Relaxed structures from a DFT study of the reaction BH3(g) → BH2* + H* (dissociative adsorption) at the two atoms of one dimer (bare Ge and bare Ge) on otherwise H-covered Si(001)-2×1

They can include metastable forms and reference structures, such as a clean host or a free molecule. Learned potentials proposed many of the starting structures, and made any amorphous part.

A slab (BGe2H49Si110), relaxed in r2SCAN+rVV10 with the first 64 atoms held:
162
Lattice="15.3748 0 0 0 15.3748 0 0 0 25" pbc="T T F"
H 1.922 0.789 6
H 5.766 0.789 6
H 9.609 0.789 6
H 13.453 0.789 6
H 1.922 3.055 6
H 5.766 3.055 6
H 9.609 3.055 6
H 13.453 3.055 6
H 1.922 4.633 6
H 5.766 4.633 6
H 9.609 4.633 6
H 13.453 4.633 6
H 1.922 6.899 6
H 5.766 6.899 6
H 9.609 6.899 6
H 13.453 6.899 6
H 1.922 8.476 6
H 5.766 8.476 6
H 9.609 8.476 6
H 13.453 8.476 6
H 1.922 10.742 6
H 5.766 10.742 6
H 9.609 10.742 6
H 13.453 10.742 6
H 1.922 12.32 6
H 5.766 12.32 6
H 9.609 12.32 6
H 13.453 12.32 6
H 1.922 14.586 6
H 5.766 14.586 6
H 9.609 14.586 6
H 13.453 14.586 6
Si 1.922 1.922 6.968
Si 5.766 1.922 6.968
Si 9.609 1.922 6.968
Si 13.453 1.922 6.968
Si 1.922 5.766 6.968
Si 5.766 5.766 6.968
Si 9.609 5.766 6.968
Si 13.453 5.766 6.968
Si 1.922 9.609 6.968
Si 5.766 9.609 6.968
Si 9.609 9.609 6.968
Si 13.453 9.609 6.968
Si 1.922 13.453 6.968
Si 5.766 13.453 6.968
Si 9.609 13.453 6.968
Si 13.453 13.453 6.968
Si 0 1.922 8.327
Si 3.844 1.922 8.327
Si 7.687 1.922 8.327
Si 11.531 1.922 8.327
Si 0 5.766 8.327
Si 3.844 5.766 8.327
Si 7.687 5.766 8.327
Si 11.531 5.766 8.327
Si 0 9.609 8.327
Si 3.844 9.609 8.327
Si 7.687 9.609 8.327
Si 11.531 9.609 8.327
Si 0 13.453 8.327
Si 3.844 13.453 8.327
Si 7.687 13.453 8.327
Si 11.531 13.453 8.327
Si 3.877 0 9.685
Si 7.655 0 9.684
Si 11.565 0 9.684
Si 15.343 0 9.683
Si 3.873 3.843 9.682
Si 7.651 3.842 9.678
Si 11.569 3.841 9.678
Si 15.341 3.844 9.684
Si 3.879 7.687 9.689
Si 7.663 7.687 9.691
Si 11.559 7.687 9.693
Si 15.337 7.687 9.688
Si 3.873 11.532 9.682
Si 7.651 11.533 9.678
Si 11.569 11.534 9.678
Si 15.342 11.531 9.684
Si 9.611 3.832 10.937
Si 9.611 11.542 10.937
Si 1.922 0 10.958
Si 9.61 0 10.958
Si 1.92 3.844 10.959
Si 1.92 7.687 10.96
Si 9.609 7.687 10.985
Si 1.921 11.531 10.959
Si 5.766 0 11.126
Si 13.455 0 11.124
Si 5.763 3.839 11.121
Si 13.453 3.844 11.126
Si 5.774 7.687 11.132
Si 13.448 7.687 11.137
Si 5.763 11.536 11.121
Si 13.453 11.53 11.126
Si 1.922 1.922 12.274
Si 9.612 1.923 12.269
Si 9.623 5.735 12.272
Si 1.919 5.765 12.276
Si 1.919 9.609 12.276
Si 9.623 9.64 12.272
Si 1.922 13.453 12.274
Si 9.612 13.451 12.269
Si 5.765 1.921 12.529
Si 13.455 1.921 12.525
Si 5.756 5.756 12.527
Si 13.445 5.759 12.537
Si 5.756 9.618 12.527
Si 13.445 9.615 12.537
Si 5.765 13.453 12.529
Si 13.455 13.454 12.525
Si 0.11 1.922 13.768
Si 3.734 1.922 13.769
Si 7.8 1.914 13.763
Si 11.424 1.917 13.762
Si 7.795 5.668 13.752
Si 11.416 5.741 13.785
Si 0.106 5.765 13.77
Si 3.729 5.764 13.772
Si 0.106 9.61 13.77
Si 3.729 9.611 13.772
Si 11.416 9.633 13.784
Si 7.795 9.706 13.752
Si 0.109 13.453 13.768
Si 3.734 13.453 13.769
Si 7.8 13.46 13.763
Si 11.424 13.457 13.762
Ge 8.536 7.687 14.757
Si 0.717 0 14.987
Si 3.126 0 14.988
Si 8.411 0 14.983
Si 10.818 0 14.981
Si 0.715 3.843 14.989
Si 3.123 3.841 14.991
Si 8.426 3.801 15.021
Si 10.831 3.821 15.008
Si 0.715 7.687 14.99
Si 3.124 7.687 14.99
Si 0.715 11.531 14.989
Si 3.124 11.533 14.991
Si 8.426 11.574 15.021
Si 10.831 11.553 15.008
Ge 11.01 7.688 15.118
H 0.182 0 16.381
H 3.661 0 16.382
H 7.872 -0.001 16.375
H 11.354 0 16.374
H 0.18 3.84 16.383
H 3.661 3.842 16.384
H 7.866 3.812 16.403
H 11.371 3.808 16.399
H 0.183 7.687 16.384
H 3.662 7.687 16.383
H 8.337 7.687 16.432
H 0.18 11.533 16.383
H 3.661 11.533 16.384
H 7.866 11.562 16.403
H 11.371 11.567 16.399
B 9.697 7.693 16.779
H 9.72 8.744 17.349
H 9.724 6.649 17.361

A slab (BGe2H49Si110), relaxed in r2SCAN+rVV10 with the first 64 atoms held:
162
Lattice="15.3748 0 0 0 15.3748 0 0 0 25" pbc="T T F"
H 1.922 0.789 6
H 5.766 0.789 6
H 9.609 0.789 6
H 13.453 0.789 6
H 1.922 3.055 6
H 5.766 3.055 6
H 9.609 3.055 6
H 13.453 3.055 6
H 1.922 4.633 6
H 5.766 4.633 6
H 9.609 4.633 6
H 13.453 4.633 6
H 1.922 6.899 6
H 5.766 6.899 6
H 9.609 6.899 6
H 13.453 6.899 6
H 1.922 8.476 6
H 5.766 8.476 6
H 9.609 8.476 6
H 13.453 8.476 6
H 1.922 10.742 6
H 5.766 10.742 6
H 9.609 10.742 6
H 13.453 10.742 6
H 1.922 12.32 6
H 5.766 12.32 6
H 9.609 12.32 6
H 13.453 12.32 6
H 1.922 14.586 6
H 5.766 14.586 6
H 9.609 14.586 6
H 13.453 14.586 6
Si 1.922 1.922 6.968
Si 5.766 1.922 6.968
Si 9.609 1.922 6.968
Si 13.453 1.922 6.968
Si 1.922 5.766 6.968
Si 5.766 5.766 6.968
Si 9.609 5.766 6.968
Si 13.453 5.766 6.968
Si 1.922 9.609 6.968
Si 5.766 9.609 6.968
Si 9.609 9.609 6.968
Si 13.453 9.609 6.968
Si 1.922 13.453 6.968
Si 5.766 13.453 6.968
Si 9.609 13.453 6.968
Si 13.453 13.453 6.968
Si 0 1.922 8.327
Si 3.844 1.922 8.327
Si 7.687 1.922 8.327
Si 11.531 1.922 8.327
Si 0 5.766 8.327
Si 3.844 5.766 8.327
Si 7.687 5.766 8.327
Si 11.531 5.766 8.327
Si 0 9.609 8.327
Si 3.844 9.609 8.327
Si 7.687 9.609 8.327
Si 11.531 9.609 8.327
Si 0 13.453 8.327
Si 3.844 13.453 8.327
Si 7.687 13.453 8.327
Si 11.531 13.453 8.327
Si 3.874 0 9.683
Si 7.65 0 9.683
Si 11.564 0 9.684
Si 15.341 0 9.685
Si 3.877 3.843 9.682
Si 7.655 3.847 9.689
Si 11.565 3.844 9.684
Si 15.349 3.842 9.68
Si 3.876 7.687 9.684
Si 7.646 7.687 9.685
Si 11.56 7.687 9.685
Si 15.345 7.687 9.683
Si 3.877 11.532 9.682
Si 7.655 11.528 9.689
Si 11.566 11.53 9.684
Si 15.349 11.533 9.68
Si 1.921 0 10.959
Si 9.607 0 10.953
Si 1.925 3.843 10.959
Si 9.616 3.843 10.966
Si 1.923 7.687 10.961
Si 9.603 7.687 10.959
Si 1.925 11.532 10.959
Si 9.616 11.531 10.966
Si 5.76 0 11.124
Si 13.451 0 11.128
Si 5.76 3.844 11.127
Si 13.459 3.832 11.115
Si 5.759 7.687 11.133
Si 13.452 7.687 11.119
Si 5.76 11.531 11.127
Si 13.459 11.542 11.116
Si 1.921 1.922 12.275
Si 9.604 1.917 12.275
Si 1.926 5.765 12.275
Si 9.568 5.777 12.291
Si 1.926 9.61 12.275
Si 9.568 9.598 12.291
Si 1.921 13.453 12.275
Si 9.603 13.457 12.275
Si 5.76 1.92 12.525
Si 13.452 1.921 12.532
Si 5.757 5.761 12.53
Si 13.477 5.757 12.506
Si 5.757 9.614 12.53
Si 13.477 9.618 12.506
Si 5.76 13.455 12.525
Si 13.452 13.454 12.532
Si 11.458 5.697 13.747
Si 11.458 9.678 13.747
Si 0.11 1.921 13.769
Si 3.732 1.923 13.77
Si 7.789 1.92 13.764
Si 11.416 1.916 13.767
Si 0.115 5.762 13.768
Si 3.731 5.769 13.776
Si 7.765 5.785 13.796
Si 0.115 9.613 13.768
Si 3.731 9.606 13.777
Si 7.766 9.59 13.796
Si 0.11 13.453 13.769
Si 3.732 13.452 13.77
Si 7.789 13.454 13.764
Si 11.416 13.46 13.767
Ge 10.56 7.688 14.665
Si 0.717 0 14.989
Si 3.126 0 14.989
Si 8.394 0 14.986
Si 10.803 0 14.992
Si 0.719 3.841 14.991
Si 3.127 3.844 14.993
Si 8.365 3.846 14.988
Si 10.772 3.821 14.993
Si 0.711 7.687 14.984
Si 3.12 7.687 15.001
Si 0.719 11.534 14.991
Si 3.127 11.531 14.993
Si 8.365 11.529 14.988
Si 10.772 11.554 14.993
Ge 8.121 7.687 15.257
H 0.179 0 16.382
H 3.66 0 16.382
H 7.858 0 16.378
H 11.342 0 16.384
H 0.175 3.844 16.381
H 3.66 3.841 16.386
H 7.85 3.821 16.386
H 11.334 3.853 16.374
H 0.162 7.687 16.372
H 3.631 7.688 16.4
H 0.175 11.53 16.381
H 3.66 11.535 16.386
H 11.334 11.523 16.374
H 7.85 11.553 16.386
H 6.19 7.68 16.905
B 7.369 7.689 17.204
H 7.772 6.666 17.7
H 7.758 8.72 17.692
